Relaxed point defects in Lu4Hf3O12 (P-1)

Each is one defect in a periodic cell, named by the atoms that it adds and removes. Nearby atoms may have rearranged, and its site needn't be the most stable one. Unless it was free, the lattice is the bulk crystal's, which may come from another functional.

O in place of one Hf atom (Hf17Lu24O73, charge -6), loosely relaxed in r2SCAN:
114
Lattice="-7.2972 6.2581 -0.0024 2.0277 2.4069 -12.1709 -11.4948 -6.2566 -0.0018" pbc="T T T"
O -10.161 -2.877 -11.755
O -8.009 -1.337 -11.779
O -4.959 3.402 -11.696
O -2.773 4.901 -11.75
O -9.049 4.998 -11.741
O -11.217 3.39 -11.582
Lu -6.988 4.19 -11.595
Lu -0.664 4.195 -11.519
Lu -13.199 4.252 -11.512
O -13.361 1.69 -11.08
Hf -5.96 7.556 -11.092
Hf -11.251 1.326 -11.027
O -6.975 1.692 -10.973
O -0.71 1.709 -10.99
Hf -4.958 1.282 -10.937
O -10.806 -0.567 -10.257
O -5.559 5.759 -10.228
O -4.606 -0.542 -10.136
Lu -10.024 4.426 -9.952
Lu -8.954 -1.794 -9.899
Lu -3.77 4.417 -9.942
O -16.1 2.166 -9.695
O -9.799 2.155 -9.715
O -3.532 2.187 -9.639
O -1.366 3.847 -9.464
O -7.658 3.917 -9.538
O -6.668 -2.404 -9.434
Hf -14.118 1.822 -9.156
Hf -7.85 1.837 -9.094
Hf -1.563 1.843 -9.047
O -12.147 1.434 -8.841
O -14.32 -0.226 -8.706
O -8.07 -0.151 -8.641
O 0.343 1.338 -8.577
O -5.871 1.447 -8.647
O -9.197 6.082 -8.614
Lu -11.875 -0.755 -8.348
Lu -6.699 5.433 -8.27
Lu -5.757 -0.747 -8.216
O -11.131 4.345 -8.02
O -4.768 4.342 -7.973
O -10.002 -2.028 -7.942
Lu -10.731 2.358 -7.369
O -8.536 2.499 -7.355
Lu -9.688 -4.027 -7.221
O -14.71 1.818 -7.187
O -2.263 2.158 -7.151
Lu -4.483 2.33 -7.222
O -10.596 0.292 -6.921
Hf -15.01 -0.56 -6.72
Hf -9.898 5.531 -6.704
O -12.981 -1.337 -6.557
O -6.836 -1.51 -6.464
O -4.446 0.182 -6.542
O -7.831 4.965 -6.488
O -5.419 6.408 -6.474
Hf -8.914 -0.821 -6.418
O -12.212 2.168 -5.721
O -10.025 3.805 -5.689
O -11.356 -3.968 -5.624
O -8.765 -2.893 -5.61
O -5.961 2.365 -5.623
O -3.66 3.897 -5.624
O -7.992 0.774 -5.531
Hf -14.06 2.929 -5.371
Hf -7.92 2.963 -5.436
Hf -1.68 3.17 -5.389
Lu -11.853 0.076 -4.99
O -14.418 0.347 -4.965
O -1.99 0.344 -5.008
Lu -7.038 6.414 -4.861
O -9.992 -0.897 -4.82
Lu -6.056 0.115 -4.824
O -5.643 -1.945 -4.22
O -6.697 4.408 -4.159
O -12.227 -1.846 -4.085
Lu -10.145 -2.81 -3.871
Lu -4.837 3.227 -3.886
Lu -11.029 3.141 -3.81
O -4.504 1.088 -3.689
O -8.755 2.767 -3.647
O -14.577 2.479 -3.459
O -2.406 2.61 -3.497
O -17.132 1.128 -3.442
O -11.325 1.123 -3.217
Hf -2.677 0.592 -3.091
Hf -15.173 0.596 -3.05
O -15.411 -1.457 -2.678
O -10.14 4.852 -2.669
O -6.614 0.124 -2.554
O -8.91 -1.858 -2.485
O -0.68 0.253 -2.522
Lu -7.857 4.202 -2.31
Lu -6.781 -2.001 -2.197
Lu -13.102 -1.966 -2.128
O -13.456 0.21 -2.072
O -11.285 -3.263 -1.912
O -5.961 2.934 -1.922
O -12.16 3.113 -1.813
Hf -10.775 -5.065 -1.201
O -3.547 0.756 -1.166
Hf -11.813 1.157 -1.217
O -16.058 0.792 -1.126
Hf -5.638 1.066 -1.115
O -9.931 0.597 -0.93
Lu -16.174 -1.838 -0.658
Lu -3.605 -1.758 -0.626
Lu -9.832 -1.684 -0.641
O -6.63 5.314 -0.474
O -11.922 -1.031 -0.379
O -8.775 3.797 -0.383
O -14.09 -2.506 -0.315
O -5.548 -0.911 -0.255
O -7.671 -2.447 -0.239

O in place of one Hf atom (Hf17Lu24O73, charge +1, atomic moments summing to 0.9 μB), loosely relaxed in r2SCAN:
114
Lattice="-7.2972 6.2581 -0.0024 2.0277 2.4069 -12.1709 -11.4948 -6.2566 -0.0018" pbc="T T T"
O -8.995 4.784 -11.851
O -8.002 -1.384 -11.79
O -2.73 4.903 -11.769
O -10.14 -2.904 -11.698
O -11.239 3.362 -11.718
O -4.894 3.375 -11.722
Lu -13.206 4.212 -11.509
Lu -6.854 4.243 -11.515
Lu -0.624 4.213 -11.506
O -7.029 1.776 -11.122
Hf -11.251 1.273 -11
Hf -4.967 1.287 -11.006
O -13.307 1.687 -11.017
O -0.76 1.671 -11.028
Hf -5.992 7.551 -11.01
O -4.559 -0.574 -10.252
O -5.597 5.678 -10.261
O -10.829 -0.574 -10.242
Lu -9.994 4.411 -9.953
Lu -8.969 -1.851 -9.922
Lu -3.72 4.416 -9.928
O -9.793 2.154 -9.8
O -16.064 2.139 -9.684
O -3.532 2.158 -9.695
O -6.671 -2.386 -9.451
O -7.665 3.898 -9.519
O -1.409 3.861 -9.459
Hf -7.86 1.865 -9.168
Hf -14.113 1.838 -9.087
Hf -1.57 1.828 -9.097
O -5.877 1.383 -8.806
O -12.123 1.376 -8.743
O 0.396 1.374 -8.708
O -14.378 -0.194 -8.596
O -8.143 -0.153 -8.594
O -9.17 6.058 -8.633
Lu -11.921 -0.799 -8.293
Lu -5.668 -0.783 -8.305
Lu -6.706 5.457 -8.287
O -10.034 -1.966 -7.983
O -11.088 4.275 -8.019
O -4.803 4.287 -7.998
O -8.582 2.322 -7.354
Lu -9.723 -3.973 -7.253
Lu -10.788 2.288 -7.255
Lu -4.476 2.266 -7.306
O -14.762 2.126 -7.153
O -2.232 2.102 -7.171
Hf -15.124 -0.728 -6.721
Hf -8.843 -0.666 -6.695
Hf -9.882 5.527 -6.729
O -4.431 0.162 -6.585
O -13.038 -1.381 -6.493
O -6.808 -1.368 -6.51
O -10.705 0.171 -6.533
O -7.842 4.876 -6.524
O -5.452 6.413 -6.539
O -6.005 2.297 -5.681
O -10.012 3.776 -5.659
O -3.688 3.763 -5.653
O -11.304 -4.036 -5.622
O -8.936 -2.434 -5.614
O -12.329 2.191 -5.534
Hf -7.927 2.949 -5.506
Hf -6.877 -3.134 -5.42
Hf -1.652 3.077 -5.438
O -8.157 0.74 -5.338
Lu -6.07 0.155 -4.961
O -14.518 0.277 -5.003
O -2.006 0.306 -4.999
Lu -12.291 0.06 -4.934
Lu -7.061 6.328 -4.924
O -11.955 -1.904 -4.151
O -5.701 -1.881 -4.2
O -6.773 4.317 -4.171
Lu -10.075 -3.083 -3.869
Lu -11.107 3.222 -3.864
Lu -4.871 3.206 -3.889
O -8.809 2.757 -3.604
O -7.611 -3.667 -3.545
O -17.171 1.005 -3.475
O -4.631 1.011 -3.517
O -2.382 2.581 -3.537
O -10.853 0.939 -3.228
Hf -15.222 0.562 -3.087
Hf -2.636 0.562 -3.062
O -15.352 -1.463 -2.706
O -6.605 0.264 -2.662
O -9.561 0.64 -2.708
O -10.148 4.799 -2.684
O -8.96 -1.619 -2.623
O -0.702 0.225 -2.471
O -13.234 0.273 -2.526
Lu -13.038 -2.013 -2.21
Lu -6.736 -1.974 -2.217
Lu -7.767 4.233 -2.196
O -11.186 -3.305 -1.916
O -12.229 2.957 -1.932
O -5.924 2.963 -1.903
O -9.769 0.667 -1.299
Hf -10.784 -5.155 -1.135
O -16.022 0.727 -1.147
O -3.479 0.751 -1.147
Hf -11.963 1.104 -1.094
Hf -5.51 1.141 -1.062
Lu -9.864 -1.852 -0.636
Lu -16.118 -1.79 -0.641
Lu -3.605 -1.837 -0.628
O -11.852 -0.94 -0.477
O -14.01 -2.464 -0.353
O -5.581 -0.958 -0.424
O -8.792 3.789 -0.364
O -6.624 5.292 -0.448
O -7.739 -2.484 -0.347

O in place of one Hf atom (Hf17Lu24O73, charge -1, atomic moments summing to 0.9 μB), loosely relaxed in r2SCAN:
114
Lattice="-7.2972 6.2581 -0.0024 2.0277 2.4069 -12.1709 -11.4948 -6.2566 -0.0018" pbc="T T T"
O -7.995 -1.434 -11.807
O -4.907 3.38 -11.76
O -9.027 4.892 -11.817
O -2.751 4.866 -11.848
O -10.151 -2.92 -11.719
O -11.188 3.38 -11.749
Lu -0.635 4.2 -11.56
Lu -13.183 4.203 -11.499
Lu -6.901 4.231 -11.494
O -6.995 1.777 -11.082
Hf -11.183 1.279 -11.044
Hf -4.969 1.305 -11.027
O -13.223 1.629 -11.002
O -0.762 1.693 -11.046
Hf -5.986 7.553 -11.002
O -10.823 -0.556 -10.29
O -5.581 5.678 -10.273
O -4.598 -0.554 -10.241
Lu -10.019 4.434 -9.963
Lu -3.731 4.397 -9.987
Lu -8.971 -1.833 -9.867
O -16.016 2.103 -9.712
O -3.525 2.146 -9.726
O -9.839 2.181 -9.692
O -7.717 3.925 -9.497
O -1.453 3.868 -9.536
O -6.589 -2.471 -9.446
Hf -14.069 1.786 -9.09
Hf -7.837 1.819 -9.123
Hf -1.559 1.841 -9.118
O -7.931 -0.147 -9.034
O 0.398 1.338 -8.764
O -14.377 -0.244 -8.679
O -5.855 1.477 -8.725
O -12.115 1.298 -8.592
O -9.21 6.103 -8.624
Lu -11.93 -0.889 -8.357
Lu -5.81 -0.754 -8.326
Lu -6.677 5.464 -8.316
O -10.242 -2.12 -8.14
O -11.071 4.286 -7.999
O -4.787 4.322 -8.011
Lu -9.701 -3.931 -7.258
Lu -10.719 2.324 -7.305
Lu -4.472 2.321 -7.287
O -14.737 1.907 -7.154
O -8.489 2.226 -7.219
O -2.216 2.209 -7.199
Hf -15.109 -0.609 -6.76
Hf -9.91 5.548 -6.755
O -4.412 0.211 -6.576
O -6.623 -1.486 -6.483
O -13.007 -1.239 -6.477
O -7.834 4.941 -6.534
O -5.476 6.426 -6.546
O -10.406 0.188 -6.254
O -9.151 -0.369 -6.111
O -9.97 3.791 -5.653
O -3.697 3.835 -5.674
O -11.347 -4.007 -5.619
O -8.863 -2.801 -5.578
O -12.278 2.161 -5.626
O -6.103 2.223 -5.635
Hf -14.181 3.095 -5.483
Hf -7.902 3.175 -5.489
Hf -1.642 3.19 -5.462
O -8.424 0.329 -5.112
Lu -5.979 0.065 -5.002
O -2.009 0.282 -5.023
O -14.569 0.292 -4.95
Lu -7.054 6.412 -4.915
Lu -12.379 0.155 -4.735
O -11.944 -1.865 -4.159
O -6.727 4.396 -4.194
O -5.665 -1.888 -4.136
Lu -10.078 -3.065 -3.87
Lu -11.108 3.199 -3.885
Lu -4.835 3.194 -3.899
O -8.603 2.545 -3.603
O -2.369 2.602 -3.588
O -4.62 1.007 -3.526
O -7.535 -3.69 -3.444
O -17.169 1.031 -3.436
O -10.905 1.041 -3.385
Hf -2.663 0.562 -3.107
Hf -15.221 0.582 -3.037
Hf -8.969 0.59 -2.934
O -15.35 -1.476 -2.698
O -9.117 -1.437 -2.694
O -10.095 4.782 -2.724
O -6.981 0.259 -2.552
O -13.219 0.231 -2.499
O -0.71 0.256 -2.484
Lu -13.025 -2.027 -2.214
Lu -6.756 -2.011 -2.214
Lu -7.79 4.256 -2.224
O -5.938 2.964 -1.958
O -11.185 -3.299 -1.899
O -12.195 2.98 -1.92
O -3.493 0.718 -1.182
Hf -5.548 1.118 -1.172
Hf -10.783 -5.162 -1.121
O -16.013 0.675 -1.107
O -9.736 0.774 -1.12
Hf -11.822 1.141 -1.142
Lu -16.114 -1.801 -0.65
Lu -3.588 -1.792 -0.658
Lu -9.865 -1.866 -0.603
O -5.597 -0.953 -0.481
O -11.833 -0.947 -0.466
O -6.621 5.279 -0.472
O -14.003 -2.486 -0.389
O -7.759 -2.478 -0.357
O -8.784 3.796 -0.376

O in place of one Hf atom (Hf17Lu24O73, charge -3, atomic moments summing to 0.9 μB), loosely relaxed in r2SCAN:
114
Lattice="-7.2972 6.2581 -0.0024 2.0277 2.4069 -12.1709 -11.4948 -6.2566 -0.0018" pbc="T T T"
O -7.987 -1.407 -11.839
O -11.177 3.376 -11.757
O -9.015 4.886 -11.825
O -2.743 4.906 -11.815
O -10.143 -2.907 -11.722
O -4.881 3.383 -11.684
Lu -13.171 4.207 -11.52
Lu -6.9 4.199 -11.535
Lu -0.627 4.208 -11.547
Hf -11.181 1.288 -11.064
O -6.986 1.771 -11.096
Hf -4.962 1.303 -11.002
O -13.221 1.639 -11.027
O -0.75 1.707 -11.044
Hf -5.978 7.539 -10.988
O -10.818 -0.552 -10.303
O -5.577 5.67 -10.271
O -4.57 -0.569 -10.249
Lu -9.996 4.414 -9.972
Lu -3.72 4.393 -9.973
Lu -8.956 -1.835 -9.888
O -16.003 2.1 -9.729
O -3.5 2.129 -9.702
O -9.816 2.164 -9.732
O -6.584 -2.469 -9.474
O -7.705 3.907 -9.531
O -1.444 3.861 -9.531
O -7.913 -0.16 -9.055
Hf -14.06 1.783 -9.101
Hf -7.836 1.802 -9.124
Hf -1.539 1.833 -9.109
O 0.412 1.3 -8.771
O -5.833 1.468 -8.765
O -14.369 -0.24 -8.694
O -12.108 1.318 -8.635
O -9.179 6.08 -8.624
Lu -11.9 -0.876 -8.355
Lu -5.784 -0.766 -8.339
Lu -6.694 5.42 -8.3
O -10.26 -2.188 -8.209
O -11.048 4.25 -8.013
O -4.767 4.319 -8.018
Lu -9.686 -3.957 -7.26
O -8.494 2.221 -7.25
Lu -10.712 2.285 -7.292
Lu -4.436 2.309 -7.314
O -14.705 1.896 -7.169
O -2.186 2.207 -7.204
Hf -15.099 -0.615 -6.768
Hf -9.868 5.463 -6.749
O -4.371 0.195 -6.646
O -6.608 -1.48 -6.508
O -13.041 -1.278 -6.517
O -10.737 0.123 -6.5
O -7.835 4.881 -6.524
O -5.477 6.401 -6.546
O -9.79 -0.518 -5.772
O -5.97 2.316 -5.71
O -3.678 3.839 -5.672
O -11.363 -4.044 -5.612
O -8.849 -2.92 -5.579
O -12.292 2.211 -5.595
O -9.955 3.709 -5.643
Hf -6.885 -3.129 -5.472
Hf -1.648 3.188 -5.467
Hf -7.907 2.938 -5.382
Lu -5.973 0.108 -5.068
O -2.034 0.243 -5.014
O -14.546 0.281 -4.961
O -7.994 0.844 -4.886
Lu -7.072 6.349 -4.924
Lu -12.335 0.159 -4.806
O -11.981 -1.878 -4.174
O -6.766 4.326 -4.171
O -5.695 -1.828 -4.119
Lu -10.085 -3.055 -3.906
Lu -11.112 3.217 -3.852
Lu -4.829 3.206 -3.905
O -2.396 2.604 -3.592
O -17.169 1.017 -3.453
O -4.665 1.025 -3.504
O -7.504 -3.688 -3.406
O -10.917 1.049 -3.395
O -8.769 2.699 -3.407
Hf -15.203 0.603 -3.057
Hf -8.906 0.607 -3.098
Hf -2.696 0.579 -3.1
O -15.347 -1.466 -2.701
O -9.076 -1.437 -2.749
O -10.174 4.849 -2.683
O -13.216 0.224 -2.498
O -0.729 0.273 -2.484
O -7.038 0.283 -2.31
Lu -13.034 -2.013 -2.23
Lu -6.751 -1.973 -2.199
Lu -7.806 4.286 -2.203
O -11.177 -3.282 -1.923
O -12.197 2.994 -1.905
O -5.932 2.987 -1.933
O -3.498 0.772 -1.168
Hf -11.782 1.131 -1.189
Hf -10.777 -5.139 -1.131
O -16.009 0.687 -1.121
O -9.75 0.74 -1.149
Hf -5.563 1.141 -1.133
Lu -16.115 -1.79 -0.66
Lu -9.838 -1.799 -0.661
Lu -3.591 -1.795 -0.639
O -11.836 -0.959 -0.485
O -6.615 5.3 -0.462
O -14.003 -2.486 -0.402
O -5.568 -0.951 -0.425
O -8.782 3.806 -0.353
O -7.749 -2.468 -0.349

O in place of one Hf atom (Hf17Lu24O73, charge -5, atomic moments summing to 0.9 μB), loosely relaxed in r2SCAN:
114
Lattice="-7.2972 6.2581 -0.0024 2.0277 2.4069 -12.1709 -11.4948 -6.2566 -0.0018" pbc="T T T"
O -8.027 -1.706 -11.897
O -10.239 -2.984 -11.811
O -2.728 4.945 -11.782
O -11.199 3.365 -11.666
O -9.053 4.922 -11.732
O -4.827 3.449 -11.645
Lu -13.206 4.191 -11.463
Lu -6.895 4.244 -11.486
Lu -0.624 4.236 -11.502
O -6.909 2.047 -11.199
Hf -11.254 1.305 -10.958
O -13.31 1.68 -11.042
O -0.802 1.69 -10.993
Hf -6.013 7.575 -10.979
Hf -5.001 1.316 -10.949
O -10.776 -0.556 -10.283
O -7.634 0.013 -10.282
O -4.557 -0.561 -10.207
O -5.582 5.697 -10.235
Lu -10.014 4.409 -9.894
Lu -3.707 4.422 -9.937
Lu -8.901 -1.759 -9.83
O -16.005 2.117 -9.775
O -3.515 2.148 -9.659
O -9.805 2.158 -9.701
O -7.708 3.894 -9.466
O -1.456 3.876 -9.485
O -6.62 -2.446 -9.406
Hf -7.844 1.751 -9.182
Hf -14.107 1.799 -9.096
Hf -1.547 1.855 -9.063
O -12.098 1.373 -8.838
O -5.842 1.454 -8.787
O 0.401 1.303 -8.726
O -14.396 -0.202 -8.618
O -9.199 6.081 -8.575
Lu -11.812 -0.832 -8.254
Lu -5.798 -0.766 -8.302
O -8.087 -0.196 -8.303
Lu -6.71 5.42 -8.263
O -10.269 -2.26 -8.243
O -11.085 4.236 -7.964
O -4.785 4.305 -7.99
Lu -10.693 2.181 -7.273
O -8.48 2.271 -7.264
Lu -4.456 2.291 -7.301
Lu -9.711 -3.942 -7.177
O -14.742 1.985 -7.158
O -2.215 2.176 -7.153
Hf -15.117 -0.663 -6.721
Hf -9.906 5.431 -6.719
O -10.892 0.189 -6.6
O -4.397 0.195 -6.611
O -13.092 -1.391 -6.531
O -7.858 4.899 -6.484
O -5.48 6.394 -6.49
O -6.553 -1.505 -6.447
O -5.993 2.282 -5.702
O -11.372 -4.073 -5.556
O -9.973 3.681 -5.61
O -3.712 3.805 -5.632
O -8.904 -2.806 -5.534
O -12.348 2.261 -5.54
Hf -6.912 -3.123 -5.425
Hf -7.944 2.879 -5.39
Hf -1.658 3.146 -5.416
Lu -12.224 0.129 -4.99
Lu -6.019 0.092 -5.029
O -2.079 0.244 -4.993
O -14.509 0.296 -4.976
O -8.056 0.8 -4.866
Lu -7.112 6.319 -4.872
O -11.967 -1.878 -4.157
O -6.781 4.289 -4.156
O -5.746 -1.828 -4.04
Lu -4.869 3.181 -3.889
Lu -10.074 -3.057 -3.815
Lu -11.152 3.172 -3.829
O -10.922 0.977 -3.47
O -4.676 1.012 -3.507
O -2.385 2.583 -3.533
O -7.577 -3.681 -3.378
O -17.175 0.99 -3.393
O -8.809 2.687 -3.402
Hf -2.731 0.555 -3.072
Hf -15.154 0.574 -3.047
Hf -8.946 0.606 -3.032
O -15.335 -1.496 -2.733
O -10.238 4.831 -2.655
O -9.138 -1.43 -2.601
O -0.742 0.192 -2.554
O -13.244 0.244 -2.369
O -7.044 0.287 -2.272
Lu -12.997 -1.988 -2.194
Lu -7.844 4.233 -2.2
Lu -6.817 -1.967 -2.142
O -11.219 -3.323 -1.871
O -12.238 2.966 -1.863
O -5.947 2.969 -1.915
Hf -10.76 -5.252 -1.21
O -9.77 1.007 -1.189
O -15.957 0.613 -1.145
O -3.515 0.778 -1.136
Hf -11.809 1.135 -1.093
Hf -5.576 1.146 -1.078
Lu -16.1 -1.779 -0.674
Lu -3.63 -1.812 -0.597
O -6.613 5.265 -0.487
O -13.992 -2.442 -0.358
Lu -9.905 -1.989 -0.385
O -5.607 -0.957 -0.383
O -11.8 -0.932 -0.416
O -7.777 -2.503 -0.285
O -8.808 3.857 -0.331

Lu in place of one O atom (Hf18Lu25O71, charge +1, atomic moments summing to 1.7 μB), loosely relaxed in r2SCAN:
114
Lattice="-7.2972 6.2581 -0.0024 2.0277 2.4069 -12.1709 -11.4948 -6.2566 -0.0018" pbc="T T T"
O -7.992 -1.398 -11.798
O -9.003 4.885 -11.829
O -2.759 4.867 -11.803
O -10.155 -2.903 -11.737
O -11.182 3.373 -11.728
O -4.922 3.359 -11.709
Lu -13.18 4.201 -11.522
Lu -6.902 4.21 -11.503
Lu -0.648 4.197 -11.522
O -13.317 1.706 -11.085
Hf -6.002 7.539 -11.063
Hf -11.265 1.273 -11.042
Hf -4.965 1.294 -11.019
O -7.031 1.682 -11.004
O -0.756 1.673 -11.03
O -10.816 -0.577 -10.257
O -4.575 -0.559 -10.253
O -5.595 5.697 -10.263
Lu -8.998 -1.857 -9.985
Lu -3.752 4.395 -9.957
Lu -10.001 4.483 -10.006
O -16.097 2.146 -9.72
O -3.553 2.149 -9.669
O -9.825 2.186 -9.7
O -6.633 -2.426 -9.466
O -7.686 3.874 -9.465
O -1.418 3.859 -9.478
Hf -14.164 1.813 -9.165
Hf -7.828 1.841 -9.083
Hf -1.581 1.833 -9.098
O -12.182 1.294 -8.859
O -5.887 1.404 -8.691
O 0.378 1.38 -8.715
O -14.401 -0.224 -8.648
O -8.078 -0.223 -8.643
O -9.174 6.081 -8.632
Lu -11.958 -0.827 -8.306
Lu -5.69 -0.773 -8.32
Lu -6.695 5.488 -8.326
O -10.069 -1.99 -7.985
O -4.822 4.302 -7.992
O -11.084 4.377 -8.04
Lu -10.822 2.359 -7.692
Lu -9.718 -4.027 -7.275
Lu -4.472 2.294 -7.279
O -14.737 2.018 -7.214
O -2.237 2.148 -7.174
O -8.497 2.212 -7.169
Hf -8.758 -0.949 -6.811
Hf -15.127 -0.674 -6.748
Hf -9.899 5.554 -6.72
O -6.706 -1.502 -6.532
O -13.06 -1.306 -6.471
O -4.432 0.181 -6.549
O -7.824 5.041 -6.521
O -5.467 6.428 -6.541
O -8.87 -2.679 -5.656
O -9.957 3.773 -5.66
O -3.705 3.813 -5.653
O -11.322 -3.977 -5.638
O -12.222 2.156 -5.627
O -6.048 2.251 -5.624
Hf -7.749 3.304 -5.483
Lu -9.799 1.367 -5.384
Hf -14.14 2.977 -5.442
Hf -1.668 3.133 -5.439
O -2.019 0.335 -5.002
O -14.587 0.418 -5.019
O -8.215 -0.004 -4.932
Lu -5.997 0.093 -4.927
Lu -7.06 6.465 -4.877
Lu -12.429 0.084 -4.745
O -5.726 -1.903 -4.166
O -6.647 4.462 -4.155
O -12.003 -1.905 -4.131
Lu -10.087 -3.011 -3.874
Lu -4.793 3.179 -3.856
Lu -11.194 3.318 -3.812
O -8.525 2.504 -3.674
O -7.545 -3.675 -3.494
O -4.627 0.989 -3.468
O -2.416 2.603 -3.543
O -17.165 1.093 -3.445
O -10.87 1.075 -3.407
Hf -2.661 0.577 -3.07
Hf -15.23 0.592 -3.044
Hf -8.85 0.505 -2.903
O -15.348 -1.449 -2.693
O -10.077 4.788 -2.699
O -9.087 -1.493 -2.634
O -13.223 0.248 -2.506
O -0.691 0.258 -2.51
O -6.922 0.218 -2.413
Lu -13.045 -2.019 -2.182
Lu -6.771 -2.032 -2.179
Lu -7.781 4.238 -2.235
O -11.195 -3.282 -1.906
O -5.935 2.947 -1.934
O -12.219 2.983 -1.894
Hf -10.786 -5.137 -1.168
O -16.027 0.739 -1.148
O -9.755 0.691 -1.086
O -3.474 0.71 -1.142
Hf -11.816 1.113 -1.142
Hf -5.528 1.104 -1.12
Lu -16.147 -1.821 -0.659
Lu -9.886 -1.83 -0.596
Lu -3.584 -1.793 -0.638
O -11.878 -0.959 -0.458
O -6.636 5.292 -0.494
O -5.574 -0.967 -0.414
O -8.774 3.772 -0.386
O -14.037 -2.482 -0.345
O -7.765 -2.467 -0.338

Lu in place of one O atom (Hf18Lu25O71, charge +3), loosely relaxed in r2SCAN:
114
Lattice="-7.2972 6.2581 -0.0024 2.0277 2.4069 -12.1709 -11.4948 -6.2566 -0.0018" pbc="T T T"
O -8 -1.402 -11.784
O -9.02 4.89 -11.802
O -2.765 4.853 -11.813
O -10.155 -2.909 -11.737
O -4.937 3.347 -11.736
O -11.195 3.371 -11.698
Lu -13.197 4.2 -11.5
Lu -6.909 4.216 -11.489
Lu -0.653 4.187 -11.535
O -13.328 1.706 -11.086
Hf -6.012 7.536 -11.059
Hf -11.281 1.253 -11.031
Hf -4.965 1.287 -11.03
O -7.044 1.681 -10.994
O -0.764 1.67 -11.033
O -10.828 -0.588 -10.25
O -5.599 5.687 -10.272
O -4.588 -0.558 -10.236
Lu -9.015 -1.86 -9.983
Lu -3.762 4.387 -9.965
Lu -10.012 4.495 -9.972
O -16.117 2.145 -9.707
O -3.569 2.14 -9.668
O -9.844 2.19 -9.662
O -1.437 3.847 -9.489
O -6.648 -2.432 -9.444
O -7.694 3.866 -9.439
Hf -14.188 1.807 -9.177
Hf -7.824 1.841 -9.082
Hf -1.59 1.823 -9.104
O -12.195 1.281 -8.874
O -5.91 1.402 -8.654
O 0.37 1.372 -8.731
O -14.398 -0.233 -8.647
O -8.101 -0.227 -8.627
O -9.192 6.075 -8.613
Lu -11.999 -0.85 -8.335
Lu -5.699 -0.773 -8.312
Lu -6.68 5.488 -8.334
O -10.086 -1.984 -7.965
O -11.103 4.34 -8.013
O -4.818 4.3 -7.988
Lu -10.866 2.334 -7.712
Lu -9.734 -4.039 -7.291
Lu -4.455 2.29 -7.291
O -14.737 2.02 -7.212
O -2.224 2.124 -7.166
O -8.521 2.141 -7.101
Hf -8.779 -0.967 -6.818
Hf -15.133 -0.68 -6.748
Hf -2.604 -0.679 -6.705
O -6.754 -1.468 -6.516
O -13.041 -1.291 -6.465
O -4.44 0.171 -6.531
O -7.806 5.059 -6.525
O -5.461 6.432 -6.541
O -8.874 -2.669 -5.671
O -12.182 2.145 -5.673
O -3.686 3.809 -5.659
O -11.306 -3.971 -5.634
O -6.029 2.269 -5.636
O -9.913 3.781 -5.624
Hf -14.156 2.979 -5.458
Hf -7.659 3.382 -5.468
Lu -9.825 1.494 -5.418
Hf -1.652 3.137 -5.444
O -8.344 0.051 -4.963
O -2.004 0.33 -4.996
O -14.576 0.413 -5.011
Lu -6.024 0.123 -4.914
Lu -7.046 6.492 -4.869
Lu -12.449 0.079 -4.751
O -5.735 -1.893 -4.187
O -11.975 -1.89 -4.138
O -6.616 4.481 -4.15
Lu -10.08 -3.021 -3.864
O -8.468 2.458 -3.766
Lu -4.748 3.18 -3.846
Lu -11.222 3.39 -3.796
O -10.761 1.049 -3.575
O -7.536 -3.673 -3.518
O -4.609 0.985 -3.494
O -2.399 2.606 -3.546
O -17.146 1.096 -3.441
Hf -2.647 0.582 -3.068
Hf -15.223 0.593 -3.031
Hf -8.83 0.484 -2.852
O -15.316 -1.442 -2.687
O -10.058 4.781 -2.696
O -9.069 -1.487 -2.626
O -6.905 0.205 -2.468
O -13.173 0.268 -2.532
O -0.676 0.261 -2.51
Lu -6.769 -2.051 -2.173
Lu -13.027 -2.02 -2.181
Lu -7.758 4.256 -2.212
O -5.93 2.94 -1.951
O -11.179 -3.277 -1.903
O -12.2 2.952 -1.921
Hf -10.779 -5.139 -1.161
O -16.016 0.744 -1.141
O -9.782 0.724 -1.113
O -3.479 0.696 -1.149
Hf -11.859 1.112 -1.057
Hf -5.523 1.105 -1.125
Lu -16.142 -1.828 -0.66
Lu -9.893 -1.851 -0.579
Lu -3.578 -1.793 -0.629
O -6.636 5.286 -0.496
O -11.878 -0.953 -0.436
O -5.584 -0.98 -0.433
O -8.777 3.762 -0.393
O -14.031 -2.482 -0.346
O -7.769 -2.475 -0.338
